ZrBrClI2 (C2)

This crystal was derived from ZrBr2I2 (C2/c; itself a constructed crystal) by replacing 50% of the Br by Cl in an ordered pattern.

Method
We optimised the atoms and lattice with plane-wave HSE06+D3 in VASP, keeping the symmetry. For comparison we relaxed it with r2SCAN+D3(BJ) (VASP) and the machine-learned potential PET-OMat-S+D3(BJ).

Computing times, on virtual CPUs of a shared Intel Xeon server
Method | k-points | One run
HSE06+D3 (VASP) | 3×3×3 | not given
r2SCAN+D3(BJ) (VASP) | 4×4×4 | not given
GLLB-SC (GPAW) | 4×4×4 | 4.4 min on 2 CPUs
TASK (GPAW) | 4×4×4 | 4.9 min on 6 CPUs
r2SCAN0 (VASP) | 2×2×2 | not given
PET-OMat-S+D3(BJ) | n/a | under 1 s on 1 CPU
One run is the wall time to compute the 10-atom cell from scratch, at fixed geometry with those k-points, plus any analysis of its bands, orbitals and charges, which differs between methods. Semilocal runs correct the energies, forces and stresses of HSE06+D3 (VASP) for a coarse k-mesh, and a single run's time leaves them out.

Spin-orbit coupling is left out of the properties listed below, though the crystal holds I. The formation energy's elemental references include the Br2 molecule and the I2 molecule. HSE06+D3 (VASP): In tests on layered crystals, this functional mostly had a layer's own lattice within 1%, but put the layers 2 to 3% too far apart. The HSE06+D3 k-mesh is coarse, which can put its gap about 0.05 eV off.

Structure
The crystal is monoclinic (C2). Its primitive cell in extended XYZ format, in Å:
10
Lattice="6.7283 -4.025 -0.0003 6.7283 4.025 -0.0003 -0.0826 0 7.0627" pbc="T T T"
Br 8.324 -1.108 2.759
Br 5.091 -1.108 0.771
Cl 5.145 1.166 4.36
Cl 8.188 1.166 6.233
Zr 6.708 -2.695 1.765
Zr 6.666 2.651 5.297
I 1.539 0.922 6.508
I 11.834 -0.959 0.553
I 11.794 0.922 4.086
I 1.581 -0.959 2.978

Properties
Property | Method and value
Band gap (eV) | HSE06+D3 gives 3.23, r2SCAN+D3(BJ) gives 2.40
Formation energy (eV/atom) | r2SCAN+D3(BJ) gives −1.660, PET-OMat-S+D3(BJ) gives −1.574
Volume per atom (Å³) | HSE06+D3 gives 38.25, r2SCAN+D3(BJ) gives 35.90, PET-OMat-S+D3(BJ) gives 35.17
Bulk modulus (GPa) | PET-OMat-S+D3(BJ) gives 10

In HSE06+D3 the gap is indirect; the valence edge is mainly I p. r2SCAN0 typically makes a semiconductor's gap 0.7 eV too wide. The hybrid r2SCAN0 in the program VASP disagrees on the band gap, giving 4.18 eV.

Stability
At 0 K, PET-OMat-S+D3(BJ) finds no imaginary vibration in a supercell of 80 atoms.